Relaxed structures from a DFT study of these cases:
- pseudomorphic Ni on Ag(100)
- Ni (Fm-3m)

They can include metastable forms and reference structures, such as a clean host or a free molecule. Learned potentials proposed many of the starting structures, and made any amorphous part.

Whole layers (Ag9Ni, net moment 0.9 μB), relaxed in r2SCAN+rVV10 with the first 2 atoms held:
10
Lattice="2.8829 0 0 0 2.8829 0 0 0 38.3" pbc="T T F"
Ag 0 0 2
Ag 1.441 1.441 4.039
Ag 0 0 6.085
Ag 1.441 1.441 8.132
Ag 0 0 10.174
Ag 1.441 1.441 12.215
Ag 0 0 14.257
Ag 1.441 1.441 16.298
Ag 0 0 18.354
Ni 1.441 1.441 20.028

Whole layers (Ag9Ni, net moment 0.6 μB), relaxed in PBEsol with the first 2 atoms held:
10
Lattice="2.8668 0 0 0 2.8668 0 0 0 38.0859" pbc="T T F"
Ag 0 0 1.989
Ag 1.433 1.433 4.016
Ag 0 0 6.048
Ag 1.433 1.433 8.082
Ag 0 0 10.11
Ag 1.433 1.433 12.14
Ag 0 0 14.168
Ag 1.433 1.433 16.194
Ag 0 0 18.222
Ni 1.433 1.433 19.848

Whole layers (Ag9Ni, net moment 0.6 μB), relaxed in rev-vdW-DF2 with the first 2 atoms held:
10
Lattice="2.9051 0 0 0 2.9051 0 0 0 38.5961" pbc="T T F"
Ag 0 0 2.015
Ag 1.453 1.453 4.07
Ag 0 0 6.131
Ag 1.453 1.453 8.193
Ag 0 0 10.251
Ag 1.453 1.453 12.308
Ag 0 0 14.366
Ag 1.453 1.453 16.42
Ag 0 0 18.478
Ni 1.453 1.453 20.129

Whole layers (Ag9Ni, net moment 0.6 μB), relaxed in RPBE with the first 2 atoms held:
10
Lattice="2.9775 0 0 0 2.9775 0 0 0 39.5578" pbc="T T F"
Ag 0 0 2.066
Ag 1.489 1.489 4.171
Ag 0 0 6.283
Ag 1.489 1.489 8.396
Ag 0 0 10.505
Ag 1.489 1.489 12.612
Ag 0 0 14.721
Ag 1.489 1.489 16.826
Ag 0 0 18.938
Ni 1.489 1.489 20.597

Whole layers (Ag9Ni2, net moment 1.5 μB), relaxed in r2SCAN+rVV10 with the first 2 atoms held:
11
Lattice="2.8829 0 0 0 2.8829 0 0 0 38.3" pbc="T T F"
Ag 0 0 2
Ag 1.441 1.441 4.039
Ag 0 2.882 6.086
Ag 1.442 1.441 8.133
Ag 0 2.882 10.176
Ag 1.442 1.44 12.22
Ag 0.001 2.881 14.264
Ag 1.442 1.439 16.306
Ag 0.001 2.88 18.339
Ni 1.442 1.439 20.1
Ni 0.001 2.88 21.242

Whole layers (Ag9Ni2, net moment 1.3 μB), relaxed in PBEsol with the first 2 atoms held:
11
Lattice="2.8668 0 0 0 2.8668 0 0 0 38.0859" pbc="T T F"
Ag 0 0 1.989
Ag 1.433 1.433 4.016
Ag 0 0.001 6.049
Ag 1.433 1.435 8.082
Ag 2.866 0.002 10.113
Ag 1.433 1.436 12.144
Ag 2.866 0.003 14.175
Ag 1.433 1.437 16.205
Ag 2.866 0.004 18.227
Ni 1.432 1.438 19.973
Ni 2.866 0.004 21.112

Whole layers (Ag9Ni2, net moment 1.3 μB), relaxed in rev-vdW-DF2 with the first 2 atoms held:
11
Lattice="2.9051 0 0 0 2.9051 0 0 0 38.5961" pbc="T T F"
Ag 0 0 2.015
Ag 1.453 1.453 4.07
Ag 0 0 6.13
Ag 1.453 1.453 8.191
Ag 0 0.001 10.249
Ag 1.452 1.454 12.306
Ag 2.905 0.002 14.365
Ag 1.452 1.455 16.421
Ag 2.905 0.002 18.469
Ni 1.452 1.455 20.24
Ni 2.905 0.002 21.377

Whole layers (Ag9Ni2, net moment 1.4 μB), relaxed in RPBE with the first 2 atoms held:
11
Lattice="2.9775 0 0 0 2.9775 0 0 0 39.5578" pbc="T T F"
Ag 0 0 2.066
Ag 1.489 1.489 4.171
Ag 0 0.001 6.283
Ag 1.488 1.49 8.397
Ag 2.977 0.001 10.508
Ag 1.488 1.49 12.618
Ag 2.977 0.002 14.729
Ag 1.488 1.491 16.839
Ag 2.977 0.003 18.939
Ni 1.488 1.492 20.743
Ni 2.977 0.003 21.862

Whole layers (Ag9Ni3, net moment 2.1 μB), relaxed in r2SCAN+rVV10 with the first 2 atoms held:
12
Lattice="2.8829 0 0 0 2.8829 0 0 0 38.3" pbc="T T F"
Ag 0 0 2
Ag 1.441 1.441 4.039
Ag 0 0 6.086
Ag 1.442 1.441 8.132
Ag 0 2.883 10.175
Ag 1.442 1.441 12.215
Ag 0 2.882 14.257
Ag 1.442 1.441 16.299
Ag 0 2.883 18.333
Ni 1.442 1.441 20.048
Ni 0 0 21.253
Ni 1.442 1.441 22.463

Whole layers (Ag9Ni3, net moment 1.8 μB), relaxed in PBEsol with the first 2 atoms held:
12
Lattice="2.8668 0 0 0 2.8668 0 0 0 38.0859" pbc="T T F"
Ag 0 0 1.989
Ag 1.433 1.433 4.016
Ag 0 0 6.048
Ag 1.433 1.433 8.08
Ag 0 0 10.109
Ag 1.433 1.434 12.138
Ag 0 0 14.167
Ag 1.433 1.434 16.193
Ag 0 0 18.215
Ni 1.433 1.434 19.925
Ni 0 0 21.177
Ni 1.433 1.434 22.387

Whole layers (Ag9Ni3, net moment 1.8 μB), relaxed in rev-vdW-DF2 with the first 2 atoms held:
12
Lattice="2.9051 0 0 0 2.9051 0 0 0 38.5961" pbc="T T F"
Ag 0 0 2.015
Ag 1.453 1.453 4.07
Ag 0 0 6.13
Ag 1.453 1.452 8.191
Ag 0 0 10.249
Ag 1.453 1.452 12.306
Ag 0.001 2.905 14.363
Ag 1.453 1.452 16.418
Ag 0.001 2.904 18.467
Ni 1.454 1.452 20.197
Ni 0.001 2.904 21.451
Ni 1.454 1.452 22.668

Whole layers (Ag9Ni3, net moment 1.9 μB), relaxed in RPBE with the first 2 atoms held:
12
Lattice="2.9775 0 0 0 2.9775 0 0 0 39.5578" pbc="T T F"
Ag 0 0 2.066
Ag 1.489 1.489 4.171
Ag 0 0 6.284
Ag 1.489 1.489 8.399
Ag 0 0 10.51
Ag 1.489 1.489 12.62
Ag 0 0 14.731
Ag 1.489 1.489 16.84
Ag 0 0 18.943
Ni 1.489 1.489 20.706
Ni 0 0 21.95
Ni 1.489 1.489 23.159

Whole layers (Ag9Ni, net moment 0.2 μB), relaxed in r2SCAN+rVV10 with the first 2 atoms held:
10
Lattice="2.8829 0 0 0 2.8829 0 0 0 38.3" pbc="T T F"
Ag 0 0 2
Ag 1.441 1.441 4.039
Ag 0 0 6.086
Ag 1.441 1.441 8.133
Ag 0 0 10.175
Ag 1.441 1.441 12.22
Ag 0 0 14.26
Ag 1.441 1.441 16.288
Ni 0 0 17.96
Ag 1.441 1.441 19.595

Whole layers (Ag9Ni), relaxed in PBEsol with the first 2 atoms held:
10
Lattice="2.8668 0 0 0 2.8668 0 0 0 38.0859" pbc="T T F"
Ag 0 0 1.989
Ag 1.433 1.433 4.016
Ag 0 0 6.048
Ag 1.433 1.433 8.082
Ag 0 0 10.113
Ag 1.433 1.433 12.144
Ag 0 0 14.172
Ag 1.433 1.433 16.187
Ni 0 0 17.859
Ag 1.433 1.433 19.491

Whole layers (Ag9Ni), relaxed in rev-vdW-DF2 with the first 2 atoms held:
10
Lattice="2.9051 0 0 0 2.9051 0 0 0 38.5961" pbc="T T F"
Ag 0 0 2.015
Ag 1.453 1.453 4.07
Ag 0 0 6.131
Ag 1.453 1.453 8.193
Ag 0 0 10.251
Ag 1.453 1.453 12.31
Ag 0 0 14.366
Ag 1.453 1.453 16.408
Ni 0 0 18.095
Ag 1.453 1.453 19.75

Whole layers (Ag9Ni), relaxed in RPBE with the first 2 atoms held:
10
Lattice="2.9775 0 0 0 2.9775 0 0 0 39.5578" pbc="T T F"
Ag 0 0 2.066
Ag 1.489 1.489 4.171
Ag 0 0 6.285
Ag 1.489 1.489 8.401
Ag 0 0 10.511
Ag 1.489 1.489 12.624
Ag 0 0 14.732
Ag 1.489 1.489 16.826
Ni 0 0 18.534
Ag 1.489 1.489 20.202
